Relaxed structures: amorphous Ge29Sb24As17Se30

A learned potential made each cell by melting and quenching, and DFT then relaxed it at 0 K.

A cell of the glass, with its volume free (As17Ge28Sb23Se29), relaxed in r2SCAN+rVV10:
97
Lattice="13.9551 0 0 0 13.9551 0 0 0 13.9551" pbc="T T T"
Sb 4.559 3.791 0.021
Ge 3.07 10.386 0.298
Ge 10.244 4.756 0.432
Ge 12.58 9.733 0.613
Se 5.074 12.11 0.679
Sb 4.152 7.885 0.923
Sb 7.496 0.361 1.016
Se 1.771 6.542 1.026
Sb 11.52 12.182 0.957
Ge 9.233 8.428 1.081
Sb 0.48 3.599 1.252
As 5.232 1.697 1.656
Se 11.153 2.951 1.673
Se 0.249 0.976 1.773
Ge 6.342 10.471 1.796
Se 8.682 6.148 1.865
Ge 9.24 1.736 2.577
Ge 3.43 13.94 2.679
Ge 12.952 8.883 2.891
As 1.695 11.3 2.95
Se 3.93 5.04 3.059
Se 12.287 6.584 3.109
Se 7.983 11.555 3.174
As 5.117 8.963 3.269
Ge 9.371 9.66 3.251
As 1.383 8.874 3.386
Ge 1.945 3.707 3.57
As 12.1 12.636 3.553
Sb 5.492 3.129 3.937
Ge 10.043 6.401 3.918
Ge 8.106 3.311 4.073
Ge 11.502 10.368 4.137
Ge 3.841 10.931 4.117
Se 4.981 12.984 4.432
Ge 2.428 1.49 4.54
Ge 0.324 12.402 4.769
Sb 10.033 0.542 4.884
Se 8.753 8.09 4.958
Sb 11.893 2.859 5.109
Se 0.786 5.046 5.205
Ge 0.174 0.875 5.404
As 9.685 4.58 5.414
Se 7.696 1.562 5.716
Sb 1.325 8.725 6.053
Sb 4.458 6.742 6.253
Se 3.433 10.228 6.364
As 11.67 9.792 6.463
Sb 3.913 2.249 6.618
Se 6.312 5.011 6.564
As 13.896 10.866 6.711
Sb 7.748 10.809 7.109
Sb 2.491 4.759 7.151
Sb 10.468 12.048 7.277
Se 12.472 6.076 7.365
Ge 11.788 3.748 7.681
Ge 0.39 0.992 7.926
Sb 6.408 13.141 8.236
Sb 9.098 3.967 8.449
As 8.925 6.702 8.433
Se 5.076 7.981 8.513
As 2.694 1.18 8.791
Ge 5.866 3.87 8.808
Sb 3.602 12.613 8.841
Se 13.569 2.937 9.077
Se 13.33 13.021 9.088
Se 9.976 0.87 9.257
Ge 11.224 6.832 9.256
Se 8.321 9.719 9.414
Ge 10.493 10.692 9.599
Ge 5.846 6.152 9.916
Se 12.189 8.967 9.863
Sb 3.252 3.594 10.009
Sb 2.325 9.798 10.042
Ge 11.706 13.922 10.607
Sb 7.736 1.298 10.73
Sb 2.106 6.773 10.654
As 8.089 6.848 10.769
Ge 9.243 4.682 11.038
Sb 7.078 12.483 10.967
As 11.672 5.197 11.062
As 0.225 10.922 11.43
Sb 4.337 13.015 11.626
Se 5.076 2.52 11.717
Se 10.722 11.987 11.654
Se 4.387 6.548 11.88
Se 4.152 10.279 11.872
Se 12.448 1.462 12.307
Se 1.273 12.799 12.636
Ge 0.559 7.035 12.966
As 8.993 1.491 13.073
As 8.318 3.83 13.159
Ge 11.969 6.325 13.219
As 10.868 8.539 13.216
As 0.697 9.451 13.33
Se 2.185 2.999 13.359
Ge 13.356 13.788 13.816
Se 7.372 9.341 13.898

A cell of the glass, with its volume free (As17Ge30Sb25Se31), relaxed in r2SCAN+rVV10:
103
Lattice="14.2644 0 0 0 14.2644 0 0 0 14.2644" pbc="T T T"
As 13.248 1.912 0.13
Sb 8.541 1.197 0.725
Sb 2.136 3.046 0.871
Ge 8.687 7.783 0.987
Sb 13.747 13.692 0.986
As 2.158 7.025 1.059
Ge 6.926 3.254 1.347
Sb 11.803 10.437 1.411
Se 11.205 7.935 1.532
Sb 10.428 3.376 1.573
Sb 4.641 6.595 1.791
Se 3.81 10.306 1.845
Sb 0.338 9.937 1.871
Se 7.868 9.901 2.066
As 4.033 0.39 2.178
Sb 5.709 12.439 2.281
Sb 4.502 3.728 2.357
Ge 13.218 5.814 2.378
Ge 1.79 13.688 2.384
Ge 9.411 12.693 2.948
Se 1.004 4.182 3.047
Ge 0.717 7.528 3.017
As 8.389 4.038 3.183
Ge 8.214 6.499 3.164
Ge 2.148 11.408 3.172
Se 7.474 0.016 3.292
Se 11.027 0.26 3.83
Ge 13.375 2.744 3.998
As 0.68 0.498 4.307
As 3.776 6.174 4.276
Se 11.969 5.125 4.399
Ge 8.295 9.545 4.396
Ge 6.182 6.777 4.676
As 9.838 7.642 4.694
Sb 12.911 13.048 4.676
Se 2.309 8.044 4.769
Sb 4.594 0.788 4.85
Se 9.229 11.562 5.173
Sb 5.42 12.282 5.187
Sb 10.068 2.81 5.513
Se 6.177 9.039 5.53
Sb 2.723 11.313 5.774
Se 6.362 4.872 6.134
Ge 13.757 5.666 6.196
Se 8.081 1.297 6.288
Sb 2.253 14.143 6.33
Se 14.258 3.133 6.369
Ge 8.679 4.823 6.789
As 8.9 7.265 6.963
Se 12.443 9.111 7.245
Se 12.797 13.881 7.25
Sb 12.068 2.256 7.784
Se 2.062 5.859 7.773
Sb 10.403 12.812 7.959
Ge 10.977 7.466 8.203
Se 12.24 5.376 8.335
As 3.092 7.983 8.286
Ge 8.207 1.785 8.577
Se 4.109 3.503 8.803
Se 7.864 10.574 8.887
Se 0.763 11.525 8.944
Se 8.359 4.118 9.078
Sb 5.518 7.265 9.239
Ge 13.144 10.105 9.346
Se 4.331 11.303 9.31
Se 6.315 0.503 9.395
As 10.154 0.694 9.573
Ge 2.244 4.611 9.833
As 0.289 3.114 10.056
Ge 5.961 9.768 10.207
As 11.39 11.631 10.204
Ge 4.523 1.798 10.342
Se 2.916 0.084 10.406
Ge 1.976 8.266 10.447
Se 10.292 7.761 10.482
As 13.804 8.031 10.492
Ge 9.498 10.056 10.513
Ge 2.372 10.7 10.549
Ge 12.746 4.663 10.83
Sb 13.442 14.098 10.935
Sb 10.43 3.038 11.544
Sb 8.471 13.742 11.467
Ge 6.543 3.961 11.725
Ge 2.701 6.209 11.681
Se 5.053 6.585 11.768
Sb 0.829 1.731 12.351
As 8.109 1.893 12.455
Se 4.597 2.648 12.569
Ge 11.776 1 12.65
Se 8.6 10.212 12.726
Ge 6.124 10.107 12.754
As 2.052 11.65 12.812
As 14.02 8.585 12.896
Ge 13.974 12.383 12.896
Se 5.872 12.691 12.897
As 12.337 10.429 13.009
Sb 3.557 13.864 12.96
Sb 13.161 5.967 13.265
Se 10.412 13.411 13.34
Sb 9.96 5.127 13.623
Ge 1.497 5.314 13.721
Se 7.216 5.004 13.927
Ge 2.29 9.331 14.138

A cell of the glass, with its volume free (As17Ge28Sb23Se29), relaxed in r2SCAN+rVV10:
97
Lattice="13.9347 0 0 0 13.9347 0 0 0 13.9347" pbc="T T T"
Sb 6.353 9.164 0.3
Sb 1.433 4.336 0.484
Sb 4.057 5.586 0.47
Ge 10.26 1.668 0.568
Ge 1.416 8.272 0.716
Ge 4.893 11.534 0.928
Ge 5.18 0.799 1.028
Se 10.018 4.178 0.997
Se 13.729 6.458 1.148
Se 10.473 7.775 1.45
Se 0.591 10.305 1.553
Se 12.4 1.628 1.752
Se 6.71 2.46 1.844
As 3.492 7.735 1.906
Ge 1.952 0.292 2.163
Ge 8.726 1.288 2.558
Ge 1.88 2.798 2.635
Se 7.042 5.915 2.644
Sb 10.322 11.768 2.711
Ge 8.43 8.037 2.854
As 4.253 13.477 2.907
Ge 12.11 13.765 3.235
Ge 9.019 4.782 3.253
Se 8.123 13.073 3.311
As 3.952 3.755 3.527
Sb 13.064 9.601 3.621
Sb 13.462 6.662 3.772
As 0.488 12.999 3.761
Se 0.115 3.246 4.265
Sb 2.3 7.232 4.322
Ge 5.077 1.724 4.427
As 8.872 2.731 4.645
Se 9.953 6.616 4.571
Se 6.448 10.606 4.616
As 3.049 10.846 5.029
Sb 10.726 10.724 5.389
As 11.656 0.685 5.535
As 6.694 3.44 5.543
Sb 0.42 1.005 5.687
Sb 2.608 4.645 5.665
Ge 8.309 9.712 5.894
Ge 11.032 3.1 6.041
Sb 4.857 9.089 5.957
Sb 0.875 9.586 5.958
As 3.329 0.918 6.087
Ge 7.935 7.148 6.111
Se 4.689 5.644 7
Ge 11.5 12.74 7.104
Sb 3.447 12.427 7.169
Sb 0.429 12.121 7.291
Se 13.261 6.444 7.441
As 6.776 2.359 7.779
Se 9.568 6.886 7.965
Ge 7.816 10.913 8.005
Sb 12.098 8.643 8.234
Se 7.415 13.258 8.184
Ge 3.112 2.048 8.289
Se 10.434 2.484 8.412
Ge 4.852 3.735 8.399
As 5.554 10.043 8.486
Se 2.734 8.023 8.647
Ge 9.812 13.913 8.609
Sb 0.531 2.688 8.652
Ge 1.295 5.982 8.833
Sb 8.342 3.976 9.305
As 6.119 7.891 9.533
As 0.321 0.094 9.709
Ge 8.53 8.118 9.746
Se 9.371 10.365 9.74
Sb 13.611 10.868 9.75
Sb 4.349 0.367 9.993
Ge 1.964 9.659 10.196
Se 5.278 4.339 10.689
Ge 12.001 7.608 10.726
Sb 4.174 11.004 10.859
Se 10.336 13.461 10.973
Se 0.201 6.449 11.161
Ge 12.528 0.356 11.445
As 2.044 0.608 11.466
Sb 1.175 3.156 11.456
Se 10.73 5.705 11.46
As 8.763 2.577 11.567
Sb 6.074 2.062 11.772
Ge 5.264 8.663 11.791
As 8.732 6.899 11.928
As 3.677 6.754 11.975
Se 12.607 2.671 12.142
Ge 1.716 8.157 12.171
Se 11.9 9.338 12.37
Se 13.113 12.722 13.202
Sb 7.901 4.453 13.293
Ge 9.818 8.657 13.337
Se 2.855 11.262 13.352
Se 8.406 10.568 13.463
Se 6.22 13.159 13.531
Ge 1.472 13.343 13.649
Se 3.601 2.117 13.769

A cell of the glass, with its volume free (As17Ge30Sb25Se31), relaxed in r2SCAN+rVV10:
103
Lattice="14.306 0 0 0 14.306 0 0 0 14.306" pbc="T T T"
Sb 12.145 10.963 0.013
Ge 13.901 13.248 0.054
Ge 11.049 7.181 0.463
Se 11.883 0.345 0.63
As 7.329 12.668 0.674
Ge 10.098 3.532 0.819
Sb 2.428 6.135 0.752
Se 8.504 1.71 1.223
As 9.867 10.511 1.387
As 12.547 5.456 1.493
Se 6.027 8.855 1.478
Se 4.215 1.874 1.798
Ge 13.279 1.862 2.146
Ge 1.995 10.06 2.244
Ge 5.966 11.198 2.223
Sb 3.416 12.365 2.323
Se 5.436 5.562 2.504
As 10.27 8.385 2.564
Ge 11.647 3.659 3.029
Sb 0.858 0.218 3.294
As 1.726 6.31 3.338
Ge 4.505 3.597 3.43
Ge 13.575 6.521 3.407
Ge 7.469 8.46 3.367
Ge 8.668 1.376 3.561
Sb 11.22 12.659 3.596
Ge 12.47 8.727 3.725
Ge 0.024 10.517 3.77
Se 6.902 14.126 3.817
Sb 1.824 3.614 3.889
Sb 3.177 8.52 4.108
Se 8.835 5.34 4.163
Se 7.265 10.676 4.218
Se 10.79 0.756 4.489
Ge 6.629 6.387 4.604
As 13.704 12.714 4.686
Ge 8.075 3.304 4.997
Se 12.878 4.856 4.964
As 5.7 3.246 5.628
Se 10.271 11.376 5.633
Ge 5.837 0.793 5.722
Se 1.338 9.657 5.683
Se 3.85 13.81 5.677
Ge 1.747 0.771 5.944
Se 12.069 8.337 6.077
As 2.347 3.132 6.442
Ge 0.111 7.4 6.523
Ge 12.488 10.843 6.54
Se 12.877 2.056 6.917
Se 9.211 2.555 6.992
Se 3.699 6.42 7.173
Se 8.135 7.627 7.282
Se 7.141 0.049 7.645
Sb 5.91 12.073 7.74
Sb 0.158 3.971 7.758
Sb 3.827 8.841 8.022
Se 1.164 13.869 8.049
As 13.103 0.052 8.168
Se 11.222 5.626 8.35
Ge 9.25 4.304 8.589
As 10.129 7.79 8.682
Se 4.104 1.744 8.769
Se 13.974 8.224 8.774
Sb 10.212 13.019 8.765
Se 12.127 11.22 8.928
Ge 7.511 6.023 9.016
Sb 8.202 10.92 9.051
Sb 3.233 4.95 9.322
Ge 1.809 8.506 9.729
As 4.317 12.795 9.85
As 5.555 9.029 10.043
As 5.689 5.143 10.421
Sb 6.004 2.106 10.504
Sb 0.449 2.925 10.464
Sb 2.429 0.848 10.584
Se 9.591 3.118 10.63
As 8.683 7.292 10.729
Se 1.682 10.629 10.767
Sb 12.61 1.026 10.85
Ge 4.065 10.7 11.049
Ge 7.74 12.248 11.267
As 5.924 13.836 11.371
Sb 2.35 6.607 11.525
Sb 13.787 5.698 11.565
Sb 10.087 13.341 11.714
Sb 10.763 10.495 11.85
Sb 10.188 5.385 11.93
Se 12.943 8.231 11.883
Se 14.041 13.395 11.918
Sb 5.451 7.207 12.02
Se 4.033 2.589 12.218
Ge 6.973 11.034 13.232
Ge 11.965 2.324 13.393
As 4.523 10.491 13.415
Sb 8.784 9.133 13.59
Se 8.506 4.867 13.837
Ge 5.521 13.991 13.895
As 3.439 12.652 13.961
Ge 5.757 2.21 14.218
Se 0.059 2.664 14.219
Ge 0.06 5.12 14.165
Sb 1.564 8.78 14.205
Ge 13.171 8.5 14.273

A cell of the glass, with its volume free (As17Ge28Sb23Se29), relaxed in r2SCAN+rVV10:
97
Lattice="13.8203 0 0 0 13.8203 0 0 0 13.8203" pbc="T T T"
Ge 8.804 10.606 0.345
Se 4.909 3.731 0.402
Ge 11.417 8.086 0.507
Sb 1.123 10.888 0.605
Sb 1.86 8.039 0.912
Sb 3.814 11.95 0.904
Sb 12.868 1.318 0.959
Ge 10.931 11.605 1.087
As 2.922 0.566 1.52
Sb 9.98 1.522 1.647
Se 11.537 5.92 1.556
Sb 4.543 8.832 1.607
Se 1.094 4.117 1.876
Se 6.682 0.097 2.034
Sb 7.937 5.773 2.178
As 12.023 9.731 2.192
Se 7.898 10.192 2.565
Ge 13.575 5.769 2.927
Se 10.288 13.092 2.948
Ge 5.581 6.739 3.069
Sb 0.449 0.437 3.328
Ge 4.768 0.901 3.267
Se 7.745 3.523 3.398
Se 1.087 7.664 3.428
As 3.536 11.073 3.441
Sb 0.817 11.358 3.491
Ge 10.093 9.552 3.804
Ge 7.843 12.582 3.776
Se 4.166 4.93 4.008
As 9.563 7.123 4.048
As 11.38 3.073 4.271
Ge 5.607 3.014 4.532
Se 5.891 8.184 4.996
Ge 4.411 12.81 5.028
As 12.947 4.804 5.077
Ge 12.419 1.016 5.265
Sb 2.264 2.908 5.683
Se 8.555 1.149 5.78
Ge 9.311 3.533 5.783
Ge 11.388 6.599 5.766
Ge 8.112 7.917 5.867
Se 12.808 8.579 5.856
As 10.069 11.509 5.882
Ge 4.321 5.99 6.543
Sb 2.072 12.545 6.454
Ge 6.073 11.573 6.608
Ge 8.163 10.253 6.84
Se 0.4 1.515 6.913
Se 2.424 9.964 6.9
Sb 10.545 0.126 7.129
Sb 4.71 1.844 7.103
Se 2.016 5.009 7.182
Ge 11.585 10.134 7.219
Se 5.839 4.162 7.625
Se 8.219 6.434 7.759
Se 11.115 3.479 8.028
Ge 4.512 10.203 7.967
Se 13.128 11.81 7.989
Sb 10.772 6.225 8.416
Se 5.092 8.034 8.815
Sb 6.411 13.175 8.778
Ge 2.706 13.136 9.111
As 10.595 9.049 9.222
As 8.206 9.576 9.254
Sb 13.154 1.208 9.643
As 3.556 1.585 9.565
Sb 2.624 7.444 9.648
Se 8.174 2.048 9.711
Sb 1.485 3.529 9.773
Se 13.659 5.77 9.936
As 0.063 10.709 10
As 4.496 11.681 9.952
As 10.459 12.744 10.003
Ge 6.079 5.186 10.075
Ge 10.062 3.331 10.171
Ge 8.203 11.838 10.261
As 3.631 5.14 10.583
Sb 0.912 13.039 11.075
Sb 11.504 10.593 11.221
Se 9.83 5.416 11.252
As 5.096 1.003 11.449
Se 11.639 2.208 11.716
Sb 6.779 3.083 11.757
Se 2.773 8.937 11.845
Ge 10.523 0.062 12.135
Ge 12.605 5.484 12.139
Se 1.535 2.651 12.469
Se 12.874 7.933 12.457
Sb 5.301 9.08 12.549
Se 6.048 6.601 12.748
Sb 7.136 12.182 12.773
Ge 3.774 5.564 13.029
As 8.508 0.692 13.256
Ge 3.706 1.882 13.35
Ge 1.188 5.019 13.442
Se 9.198 8.369 13.387
As 12.394 12.87 13.43

A cell of the glass, with its volume free (As17Ge30Sb25Se31), relaxed in r2SCAN+rVV10:
103
Lattice="14.1288 0 0 0 14.1288 0 0 0 14.1288" pbc="T T T"
Sb 2.412 2.177 0.02
Se 1.704 6.481 0.087
Se 4.773 13.157 0.156
Se 6.722 10.26 0.306
As 8.463 0.12 0.465
Sb 0.184 3.987 0.492
Sb 13.951 8.246 0.625
Se 12.322 2.067 0.96
Se 7.933 4.718 1.018
Sb 7.5 7.319 1.206
Ge 1.743 10.137 1.194
Ge 4.495 3.342 1.315
Sb 1.832 12.888 1.393
Ge 10.593 13.32 1.438
Se 10.189 10.935 1.482
Sb 6.714 12.537 1.739
Sb 11.046 5.428 1.937
Se 3.657 8.86 1.957
As 9.886 7.749 2.447
Se 5.952 1.625 2.465
Se 13.6 12.838 2.619
Ge 13.347 1.072 2.81
Se 3.953 4.952 3.039
Sb 13.608 6.539 2.978
Se 1.305 2.064 3.259
Sb 8.241 2.819 3.603
Sb 12.525 9.039 3.89
Ge 10.395 13.7 4.025
Sb 2.37 13.815 4.04
Sb 2.404 7.977 4.104
Ge 6 9.798 4.227
Se 4.142 11.572 4.191
Ge 4.509 1.22 4.426
Se 0.813 10.003 4.369
Ge 9.081 6.912 4.573
Se 11.91 1.361 4.682
As 8.233 0.418 4.955
Ge 4.328 3.587 5.004
As 6.678 6.702 4.958
As 10.057 4.76 5.195
Ge 6.722 4.219 5.397
As 7.201 11.467 5.645
As 11.282 11.878 5.565
As 4.229 8.912 5.944
Sb 12.533 5.336 6.099
Ge 12.162 7.996 6.442
Ge 0.6 2.791 6.46
As 9.708 8.316 6.483
Ge 9.288 10.775 6.632
Sb 3.204 11.255 6.662
Sb 5.689 0.729 6.787
As 2.897 3.953 6.936
Sb 9.554 1.321 7.136
Se 1.449 0.403 7.365
Sb 8.518 4.39 7.433
Se 1.382 6.824 7.599
Sb 7.453 7.142 7.555
Sb 11.81 13.536 7.619
Sb 13.09 10.137 7.758
Sb 5.75 12.124 7.766
Ge 3.473 1.758 7.929
Ge 3.608 7.636 8.031
Ge 11.705 3.819 8.334
Se 0.006 3.405 8.836
Ge 0.67 8.671 9.023
As 8.981 11.453 8.987
As 4.838 5.817 9.17
Se 2.936 9.542 9.355
Sb 7.985 0.727 9.518
As 11.336 11.696 9.618
Sb 0.311 0.722 9.802
Se 6.657 2.987 9.781
Ge 8.499 9.083 9.84
Se 0.819 12.07 9.826
Se 11.442 5.658 9.949
Sb 2.476 5.009 10.341
Ge 2.962 1.424 10.354
As 10.342 1.599 10.485
Se 6.205 9.386 10.729
As 8.248 6.049 10.948
Se 4.029 13.51 10.948
Ge 5.998 7.023 11.019
Se 14.097 7.998 11.187
Ge 10.612 13.463 11.406
Ge 7.725 3.812 11.829
Sb 2.438 7.481 11.914
As 3.649 3.18 11.956
Ge 11.397 4.406 11.987
Se 13.762 3.847 12.113
Se 9.843 9.303 12.061
Ge 0.569 11.84 12.16
Ge 5.751 0.327 12.42
As 8.364 13.007 12.481
Ge 9.754 2.577 12.728
Se 0.068 0.005 12.868
Ge 8.959 7.192 13.017
Se 2.456 10.621 12.961
Se 5.091 6.534 13.239
Se 12.748 10.936 13.176
Ge 12.025 13.245 13.438
Se 11.264 6.415 13.541
Ge 5.999 4.285 13.599
Ge 8.842 10.892 13.616
